Relaxed point defects in Mg2TiSnO6 (R-3)

Each is one defect in a periodic cell, named by the atoms that it adds and removes. Nearby atoms may have rearranged, and its site needn't be the most stable one. Unless it was free, the lattice is the bulk crystal's, which may come from another functional.

Sb in place of one Ti atom (Mg16O48SbSn8Ti7, charge +1), loosely relaxed in r2SCAN:
80
Lattice="-10.321 0 0 -5.1605 -8.9383 0 -5.1605 -2.9794 9.3273" pbc="T T T"
Ti -13.007 -7.471 0.295
Ti -7.666 -7.527 0.296
Ti -5.163 -2.977 0.306
Ti -10.29 -2.873 0.297
O -13.61 -9.006 1.12
O -8.429 -9.027 1.109
O -11.187 -7.26 1.059
O -6.036 -7.283 1.121
O -13.926 -6.061 1.109
O -8.761 -6.055 1.061
O -11.018 -4.556 1.059
O -5.86 -4.544 1.087
O -8.609 -2.784 1.109
O -3.453 -2.8 1.086
O -11.316 -1.583 1.121
O -6.168 -1.587 1.089
Mg -15.481 -8.937 2.028
Mg -10.316 -8.936 1.98
Mg -12.903 -4.471 1.98
Mg -7.744 -4.464 1.98
Mg -5.161 -5.954 2.605
Mg -7.737 -1.49 2.605
Mg -2.582 -1.49 2.604
Mg -10.323 -5.959 2.669
O -11.868 -8.923 3.474
O -6.708 -8.942 3.497
O -14.714 -7.594 3.498
O -9.541 -7.603 3.482
O -12.138 -5.811 3.481
O -6.978 -5.814 3.475
O -9.286 -4.459 3.479
O -4.128 -4.458 3.481
O -12.116 -3.134 3.475
O -6.96 -3.132 3.484
O -9.543 -1.336 3.496
O -4.395 -1.343 3.482
Sn -7.74 -7.452 4.383
Sn -12.908 -7.448 4.384
Sn -10.316 -2.975 4.382
Sn -5.161 -2.977 4.388
Sn -10.327 -8.941 4.938
Sn -12.903 -4.462 4.938
Sn -7.737 -4.47 4.938
Sn -15.481 -8.938 4.954
O -16.253 -10.578 5.838
O -11.098 -10.575 5.844
O -13.676 -8.786 5.839
O -8.526 -8.787 5.834
O -16.517 -7.451 5.84
O -11.354 -7.449 5.832
O -13.669 -6.098 5.835
O -8.515 -6.106 5.831
O -11.096 -4.32 5.829
O -5.934 -4.322 5.842
O -13.932 -2.977 5.844
O -8.77 -2.989 5.836
Mg -18.055 -10.416 6.723
Mg -12.915 -10.426 6.724
Mg -15.477 -5.97 6.723
Mg -10.321 -5.958 6.718
Mg -12.885 -7.446 7.326
Mg -7.751 -7.434 7.325
Mg -10.329 -2.994 7.324
Mg -5.162 -2.979 7.335
O -14.48 -10.366 8.2
O -9.306 -10.326 8.248
O -17.219 -9.09 8.201
O -12.015 -9.119 8.23
O -14.745 -7.354 8.202
O -9.63 -7.367 8.218
O -11.887 -5.852 8.219
O -6.737 -5.844 8.228
O -9.448 -4.653 8.217
O -12.213 -2.91 8.229
O -14.613 -4.651 8.25
O -7.044 -2.895 8.251
Ti -10.335 -8.898 9.017
Ti -12.861 -4.475 9.017
Ti -7.771 -4.501 9.016
Sb -15.481 -8.937 9.082

Sb in place of one Ti atom (Mg16O48SbSn8Ti7, atomic moments summing to 0.9 μB), loosely relaxed in r2SCAN:
80
Lattice="-10.321 0 0 -5.1605 -8.9383 0 -5.1605 -2.9794 9.3273" pbc="T T T"
Ti -7.715 -7.524 0.297
Ti -12.979 -7.432 0.294
Ti -5.16 -2.979 0.293
Ti -10.269 -2.918 0.294
O -13.612 -9.026 1.091
O -8.442 -9.034 1.115
O -11.214 -7.275 1.09
O -6.018 -7.277 1.089
O -8.736 -6.075 1.093
O -13.923 -6.049 1.117
O -11.012 -4.527 1.091
O -5.868 -4.54 1.088
O -8.6 -2.795 1.115
O -3.456 -2.814 1.087
O -11.333 -1.574 1.094
O -6.158 -1.587 1.089
Mg -15.481 -8.938 1.973
Mg -10.324 -8.943 1.968
Mg -12.903 -4.464 1.969
Mg -7.735 -4.468 1.969
Mg -10.32 -5.959 2.625
Mg -5.16 -5.958 2.574
Mg -7.74 -1.491 2.573
Mg -2.582 -1.49 2.573
O -11.875 -8.933 3.476
O -6.709 -8.941 3.482
O -14.71 -7.595 3.484
O -9.547 -7.601 3.48
O -12.13 -5.808 3.479
O -6.967 -5.818 3.478
O -9.284 -4.467 3.478
O -4.127 -4.462 3.477
O -12.119 -3.125 3.479
O -6.961 -3.132 3.479
O -9.543 -1.34 3.483
O -4.392 -1.344 3.478
Sn -7.74 -7.457 4.372
Sn -12.907 -7.445 4.372
Sn -10.313 -2.976 4.372
Sn -5.16 -2.98 4.375
Sn -15.481 -8.938 4.93
Sn -10.33 -8.942 4.929
Sn -12.899 -4.46 4.929
Sn -7.734 -4.476 4.929
O -16.245 -10.574 5.838
O -11.099 -10.578 5.828
O -13.683 -8.783 5.838
O -8.528 -8.793 5.818
O -16.516 -7.46 5.84
O -11.355 -7.446 5.822
O -13.67 -6.095 5.819
O -8.517 -6.111 5.821
O -11.09 -4.322 5.82
O -5.93 -4.325 5.827
O -13.931 -2.975 5.829
O -8.764 -2.991 5.82
Mg -18.062 -10.425 6.73
Mg -12.903 -10.431 6.731
Mg -15.478 -5.959 6.729
Mg -10.321 -5.96 6.73
Mg -12.875 -7.421 7.326
Mg -7.779 -7.44 7.327
Mg -10.31 -3.018 7.326
Mg -5.16 -2.98 7.339
O -14.403 -10.451 8.208
O -9.356 -10.338 8.237
O -17.325 -9.116 8.207
O -12.034 -9.107 8.206
O -9.645 -7.375 8.211
O -14.714 -7.249 8.207
O -6.737 -5.869 8.206
O -11.884 -5.837 8.209
O -9.433 -4.666 8.21
O -14.594 -4.603 8.236
O -12.191 -2.901 8.206
O -7.011 -2.938 8.232
Sb -15.48 -8.939 9.025
Ti -10.362 -8.933 9.009
Ti -7.726 -4.506 9.006
Ti -12.876 -4.438 9.007

Sb in place of one Ti atom (Mg44O132SbSn22Ti21, charge -1), relaxed in r2SCAN:
220
Lattice="10.321 -8.9383 0 -10.321 -2.9794 9.3273 -2.5803 -10.428 -9.3273" pbc="T T T"
O 6.852 -17.7 -8.217
O 4.157 -16.488 -8.225
O 1.884 -14.97 -8.23
O -0.878 -13.216 -8.22
Mg 0.004 -14.888 -7.354
Mg 5.161 -14.898 -7.349
Mg -2.586 -10.422 -7.334
Mg 2.58 -16.387 -6.751
Mg 7.737 -16.384 -6.741
Mg -0.003 -11.916 -6.74
O 3.354 -18.025 -5.848
O 0.775 -16.246 -5.846
O 5.936 -16.248 -5.828
O -1.546 -14.891 -5.842
O 3.613 -14.9 -5.84
O 0.782 -13.557 -5.846
O 5.932 -13.556 -5.841
O -1.806 -11.765 -5.823
O 3.348 -11.771 -5.838
O -4.129 -10.43 -5.824
O 1.019 -10.427 -5.825
O -1.813 -9.084 -5.823
Sn -0.003 -17.882 -4.949
Sn 5.153 -17.884 -4.933
Sn -2.574 -13.407 -4.932
Sn 2.582 -13.411 -4.945
Sn -0.005 -8.93 -4.933
Sn 2.565 -19.372 -4.402
Sn 0.009 -14.91 -4.397
Sn 5.16 -14.903 -4.387
Sn -2.581 -10.428 -4.367
Sn 2.578 -10.427 -4.386
O -0.782 -19.223 -3.496
O 1.541 -17.885 -3.499
O -0.775 -16.541 -3.497
O 4.374 -16.537 -3.493
O -3.351 -14.759 -3.494
O 1.813 -14.76 -3.504
O 6.964 -14.737 -3.493
O -6.203 -13.416 -3.491
O -1.014 -13.426 -3.509
O 4.137 -13.41 -3.495
O -8.533 -12.07 -3.504
O -3.343 -12.063 -3.453
O 1.818 -12.07 -3.49
O 6.962 -12.054 -3.494
O -5.961 -10.29 -3.512
O -0.784 -10.27 -3.455
O 4.383 -10.273 -3.495
O -3.616 -8.95 -3.455
O 1.556 -8.926 -3.494
O -0.768 -7.571 -3.508
O -1.029 -4.45 -3.502
Mg -0.012 -20.857 -2.584
Mg -2.581 -16.402 -2.583
Mg 2.565 -16.394 -2.58
Mg -5.197 -11.929 -2.578
Mg 0.026 -11.944 -2.578
Mg 5.158 -11.908 -2.59
Mg -2.57 -7.412 -2.578
Mg 2.592 -7.433 -2.586
Mg -0.011 -17.884 -1.985
Mg -2.558 -13.471 -1.98
Mg -7.78 -13.441 -1.984
Mg 2.63 -13.428 -1.977
Mg -5.222 -8.929 -1.979
Mg 0.044 -8.885 -1.98
Mg 5.152 -8.933 -1.982
Mg -2.589 -4.417 -1.985
O -1.598 -20.757 -1.101
O 0.834 -19.547 -1.098
O -1.891 -17.82 -1.111
O -4.156 -16.285 -1.102
O 1.006 -16.314 -1.106
O -6.871 -15.095 -1.115
O -1.686 -15.117 -1.104
O 3.472 -15.098 -1.103
O 0.823 -13.424 -1.072
O -9.652 -13.338 -1.106
O -4.465 -13.349 -1.117
O 5.847 -13.318 -1.119
O -1.369 -12.096 -1.088
O -6.88 -11.885 -1.068
O 3.603 -11.799 -1.12
O -4.633 -10.648 -1.088
O 0.887 -10.597 -1.119
O 6.046 -10.593 -1.113
O -7.083 -8.881 -1.106
O 3.275 -8.854 -1.105
O 8.434 -8.853 -1.104
O -1.738 -8.541 -1.086
O -4.157 -7.339 -1.117
O 1.029 -7.298 -1.108
O 6.163 -7.343 -1.106
O 3.47 -6.123 -1.114
O -1.684 -5.976 -1.073
O 0.718 -4.357 -1.1
O -1.569 -2.845 -1.106
Sb -2.579 -10.428 -0.44
Ti -2.592 -19.364 -0.31
Ti -10.324 -14.901 -0.309
Ti -5.171 -14.879 -0.316
Ti 0.033 -14.925 -0.311
Ti -7.786 -10.451 -0.309
Ti 2.568 -10.439 -0.319
Ti 7.734 -10.416 -0.31
Ti -5.131 -5.96 -0.315
Ti 5.159 -5.957 -0.315
Ti 0.008 -5.91 -0.311
Ti -7.736 -16.386 0.308
Ti -2.579 -16.383 0.306
Ti 2.597 -16.41 0.31
Ti 0.003 -11.984 0.31
Ti -10.349 -11.925 0.315
Ti -5.221 -11.89 0.311
Ti 5.155 -11.915 0.306
Ti -2.522 -7.412 0.31
Ti 2.575 -7.442 0.304
Ti 7.738 -7.444 0.31
Ti 0 -2.952 0.314
O -1.025 -19.476 1.109
O -3.283 -17.954 1.1
O -6.046 -16.231 1.102
O -0.883 -16.234 1.108
O -8.751 -15.002 1.099
O -3.586 -15.005 1.1
O 1.585 -15.04 1.115
O -11.032 -13.485 1.113
O -5.897 -13.529 1.081
O -0.673 -13.526 1.141
O 4.455 -13.467 1.096
O -3.513 -11.769 1.117
O -8.665 -11.743 1.121
O 1.76 -11.747 1.077
O -0.952 -10.564 1.117
O -6.222 -10.54 1.144
O 4.173 -10.519 1.092
O -8.454 -9.017 1.11
O 1.881 -9.002 1.097
O 7.042 -9.004 1.104
O -3.272 -8.948 1.119
O -6.029 -7.28 1.103
O 4.285 -7.265 1.093
O -0.847 -7.217 1.139
O -3.6 -6.005 1.081
O 1.597 -6.044 1.104
O -0.675 -4.503 1.12
O -3.454 -2.79 1.094
O -1.006 -1.576 1.111
Mg -0.005 -17.884 1.977
Mg -7.748 -13.41 1.972
Mg -2.582 -13.415 1.971
Mg 2.581 -13.413 1.961
Mg -5.166 -8.939 1.972
Mg 0.006 -8.93 1.969
Mg 5.157 -8.933 1.968
Mg -2.58 -4.457 1.969
Mg -5.172 -14.894 2.568
Mg -0.002 -14.905 2.583
Mg -7.752 -10.424 2.589
Mg -2.581 -10.426 2.563
Mg 2.579 -10.439 2.561
Mg -5.15 -5.952 2.565
Mg 0.008 -5.949 2.586
Mg -2.583 -1.485 2.584
O -1.555 -17.869 3.487
O -1.81 -14.747 3.488
O -4.138 -13.409 3.488
O 1.03 -13.405 3.484
O -6.973 -12.068 3.489
O -1.811 -12.063 3.482
O 3.356 -12.066 3.484
O -9.554 -10.278 3.488
O -4.386 -10.277 3.482
O 0.778 -10.281 3.485
O 5.929 -10.284 3.48
O -6.712 -8.934 3.492
O -1.549 -8.937 3.481
O 3.604 -8.939 3.474
O -9.541 -7.594 3.488
O -4.385 -7.588 3.488
O 0.774 -7.595 3.49
O -6.961 -5.808 3.482
O -1.806 -5.803 3.489
O -4.128 -4.462 3.487
O -1.802 -3.115 3.501
Sn -2.584 -16.381 4.38
Sn -5.164 -11.914 4.374
Sn -0.004 -11.916 4.374
Sn -7.736 -7.44 4.379
Sn -2.578 -7.446 4.376
Sn -5.165 -2.98 4.38
Sn -2.585 -13.4 4.933
Sn -10.318 -8.92 4.934
Sn -5.157 -8.934 4.934
Sn -0.004 -8.942 4.933
Sn -7.745 -4.464 4.93
Sn -2.579 -4.467 4.939
O -0.78 -13.254 5.831
O -3.615 -11.913 5.83
O 1.542 -11.918 5.832
O -5.932 -10.57 5.83
O -0.78 -10.575 5.831
O -8.513 -8.779 5.833
O -3.355 -8.786 5.833
O -1.033 -7.454 5.831
O -6.188 -7.446 5.833
O -8.513 -6.099 5.831
O -3.352 -6.106 5.833
O -5.943 -4.327 5.832
Mg -2.586 -10.424 6.74
Mg -5.158 -5.963 6.739
Mg -10.316 -5.948 6.742
Mg -0.009 -11.915 7.342
Mg -7.736 -7.441 7.34
Mg -2.58 -7.441 7.347
O -1.711 -9.113 8.224
O -4.465 -7.377 8.218
O -6.742 -5.852 8.22
O -9.445 -4.632 8.224

Sb in place of one Ti atom (Mg16O48SbSn8Ti7, charge +1), loosely relaxed in HSE06:
80
Lattice="-10.321 0 0 -5.1605 -8.9383 0 -5.1605 -2.9794 9.3273" pbc="T T T"
Ti -13.01 -7.472 0.297
Ti -7.664 -7.531 0.297
Ti -5.163 -2.979 0.308
Ti -10.289 -2.871 0.297
O -13.604 -9.002 1.112
O -8.423 -9.024 1.102
O -11.194 -7.26 1.058
O -6.044 -7.279 1.113
O -13.928 -6.07 1.103
O -8.758 -6.063 1.061
O -11.014 -4.55 1.058
O -5.854 -4.543 1.081
O -8.616 -2.781 1.103
O -3.46 -2.795 1.079
O -11.316 -1.592 1.114
O -6.171 -1.596 1.082
Mg -15.482 -8.937 2.03
Mg -10.316 -8.938 1.985
Mg -12.907 -4.471 1.983
Mg -7.744 -4.463 1.985
Mg -5.161 -5.955 2.616
Mg -7.738 -1.49 2.616
Mg -2.583 -1.49 2.615
Mg -10.321 -5.958 2.679
O -11.871 -8.915 3.484
O -6.713 -8.933 3.503
O -14.702 -7.596 3.506
O -9.53 -7.604 3.49
O -12.142 -5.819 3.488
O -6.985 -5.822 3.484
O -9.29 -4.45 3.49
O -4.132 -4.45 3.492
O -12.109 -3.136 3.484
O -6.952 -3.132 3.494
O -4.401 -1.352 3.493
O -9.549 -1.344 3.505
Sn -7.738 -7.453 4.391
Sn -12.905 -7.444 4.391
Sn -10.321 -2.976 4.39
Sn -5.162 -2.98 4.394
Sn -15.485 -8.937 4.944
Sn -10.324 -8.939 4.929
Sn -12.902 -4.465 4.927
Sn -7.735 -4.47 4.929
O -16.247 -10.571 5.83
O -11.088 -10.567 5.832
O -13.684 -8.783 5.828
O -8.534 -8.784 5.828
O -16.515 -7.458 5.832
O -11.348 -7.459 5.823
O -13.663 -6.092 5.829
O -8.509 -6.097 5.822
O -11.107 -4.32 5.821
O -5.945 -4.317 5.832
O -13.93 -2.99 5.833
O -8.768 -2.998 5.828
Mg -18.056 -10.42 6.709
Mg -12.911 -10.425 6.708
Mg -15.48 -5.967 6.71
Mg -10.321 -5.958 6.708
Mg -12.881 -7.447 7.323
Mg -7.75 -7.431 7.324
Mg -10.331 -2.995 7.323
Mg -5.161 -2.978 7.332
O -14.475 -10.363 8.204
O -17.22 -9.095 8.205
O -12.008 -9.125 8.236
O -14.747 -7.351 8.206
O -9.636 -7.37 8.226
O -11.885 -5.843 8.226
O -6.735 -5.832 8.233
O -9.441 -4.657 8.226
O -12.222 -2.914 8.235
O -9.303 -10.318 8.252
O -14.608 -4.656 8.255
O -7.052 -2.897 8.254
Ti -10.335 -8.897 9.016
Ti -12.861 -4.475 9.017
Ti -7.77 -4.501 9.016
Sb -15.482 -8.936 9.094

Sb in place of one Ti atom (Mg16O48SbSn8Ti7, atomic moments summing to 0.9 μB), loosely relaxed in HSE06:
80
Lattice="-10.321 0 0 -5.1605 -8.9383 0 -5.1605 -2.9794 9.3273" pbc="T T T"
Ti -7.718 -7.526 0.295
Ti -12.977 -7.431 0.291
Ti -5.16 -2.981 0.293
Ti -10.268 -2.921 0.291
O -13.605 -9.022 1.082
O -8.438 -9.031 1.108
O -11.219 -7.273 1.087
O -6.025 -7.271 1.079
O -13.924 -6.058 1.108
O -8.735 -6.082 1.09
O -11.009 -4.523 1.088
O -5.862 -4.537 1.081
O -8.605 -2.792 1.107
O -3.462 -2.809 1.079
O -11.335 -1.584 1.086
O -6.16 -1.595 1.081
Mg -15.482 -8.939 1.967
Mg -10.324 -8.945 1.97
Mg -12.907 -4.464 1.969
Mg -7.734 -4.466 1.97
Mg -10.32 -5.959 2.635
Mg -5.159 -5.959 2.581
Mg -7.741 -1.49 2.58
Mg -2.581 -1.49 2.58
O -11.878 -8.923 3.485
O -6.71 -8.932 3.489
O -14.701 -7.599 3.491
O -9.537 -7.603 3.487
O -12.136 -5.815 3.485
O -6.974 -5.825 3.486
O -9.287 -4.458 3.486
O -4.131 -4.454 3.487
O -12.11 -3.128 3.487
O -6.953 -3.132 3.488
O -4.397 -1.352 3.487
O -9.551 -1.346 3.49
Sn -7.742 -7.456 4.383
Sn -12.906 -7.443 4.383
Sn -10.313 -2.977 4.383
Sn -5.16 -2.98 4.385
Sn -15.481 -8.939 4.926
Sn -10.327 -8.941 4.923
Sn -12.9 -4.463 4.923
Sn -7.734 -4.474 4.923
O -16.239 -10.568 5.83
O -11.092 -10.57 5.819
O -13.691 -8.781 5.829
O -8.535 -8.791 5.813
O -16.513 -7.469 5.831
O -11.349 -7.455 5.813
O -13.666 -6.089 5.813
O -8.511 -6.102 5.813
O -11.101 -4.321 5.812
O -5.941 -4.322 5.818
O -13.928 -2.986 5.82
O -8.761 -2.998 5.814
Mg -18.062 -10.427 6.719
Mg -12.901 -10.43 6.721
Mg -15.48 -5.958 6.719
Mg -10.321 -5.96 6.722
Mg -12.872 -7.421 7.325
Mg -7.777 -7.438 7.326
Mg -10.31 -3.017 7.325
Mg -5.159 -2.979 7.338
O -14.405 -10.435 8.212
O -9.354 -10.33 8.241
O -17.313 -9.121 8.211
O -12.027 -9.111 8.214
O -9.65 -7.377 8.217
O -14.723 -7.258 8.211
O -6.736 -5.858 8.213
O -11.883 -5.829 8.216
O -9.428 -4.669 8.218
O -14.588 -4.608 8.241
O -12.198 -2.905 8.213
O -7.017 -2.94 8.236
Sb -15.481 -8.937 9.045
Ti -10.36 -8.933 9.007
Ti -7.726 -4.502 9.004
Ti -12.878 -4.438 9.005

Sb in place of one Ti atom (Mg16O48SbSn8Ti7, charge -1), loosely relaxed in HSE06:
80
Lattice="-10.321 0 0 -5.1605 -8.9383 0 -5.1605 -2.9794 9.3273" pbc="T T T"
Ti -7.764 -7.526 0.303
Ti -12.956 -7.391 0.301
Ti -10.245 -2.96 0.302
Ti -5.16 -2.979 0.294
O -13.604 -9.021 1.083
O -8.429 -9.047 1.133
O -11.27 -7.293 1.119
O -6.027 -7.271 1.082
O -13.941 -6.055 1.136
O -8.694 -6.114 1.121
O -11 -4.471 1.119
O -5.871 -4.528 1.091
O -8.595 -2.777 1.133
O -3.465 -2.823 1.09
O -11.334 -1.584 1.087
O -6.146 -1.59 1.093
Mg -15.482 -8.939 1.934
Mg -10.327 -8.942 1.955
Mg -12.901 -4.463 1.956
Mg -7.735 -4.471 1.956
Mg -10.321 -5.959 2.561
Mg -5.164 -5.961 2.566
Mg -7.741 -1.486 2.565
Mg -2.577 -1.493 2.565
O -11.887 -8.93 3.497
O -6.707 -8.936 3.496
O -14.706 -7.599 3.499
O -9.548 -7.598 3.485
O -12.127 -5.808 3.484
O -6.964 -5.831 3.499
O -9.286 -4.47 3.483
O -4.128 -4.455 3.484
O -12.11 -3.116 3.499
O -6.954 -3.135 3.485
O -9.549 -1.341 3.497
O -4.398 -1.348 3.484
Sn -7.747 -7.464 4.378
Sn -12.909 -7.436 4.378
Sn -10.304 -2.979 4.378
Sn -5.16 -2.979 4.372
Sn -15.482 -8.939 4.931
Sn -10.337 -8.941 4.916
Sn -12.894 -4.454 4.917
Sn -7.731 -4.481 4.917
O -16.233 -10.57 5.844
O -11.097 -10.575 5.81
O -13.693 -8.775 5.844
O -8.546 -8.795 5.795
O -16.517 -7.473 5.846
O -11.355 -7.448 5.811
O -13.663 -6.079 5.795
O -8.514 -6.11 5.81
O -11.092 -4.32 5.81
O -5.934 -4.325 5.808
O -13.93 -2.978 5.81
O -8.753 -3.005 5.796
Mg -18.08 -10.427 6.738
Mg -12.89 -10.446 6.738
Mg -10.321 -5.959 6.737
Mg -15.47 -5.941 6.737
Mg -12.861 -7.39 7.342
Mg -7.812 -7.442 7.342
Mg -10.29 -3.045 7.342
Mg -5.159 -2.979 7.337
O -14.283 -10.605 8.23
O -9.428 -10.354 8.246
O -17.518 -9.141 8.228
O -12.043 -9.104 8.206
O -9.68 -7.383 8.215
O -14.642 -7.07 8.228
O -6.734 -5.876 8.206
O -11.873 -5.803 8.213
O -9.409 -4.692 8.215
O -14.57 -4.531 8.244
O -6.958 -2.992 8.243
O -12.184 -2.894 8.206
Sb -15.481 -8.94 8.885
Ti -10.381 -8.962 9.008
Ti -7.69 -4.507 9.006
Ti -12.892 -4.406 9.006
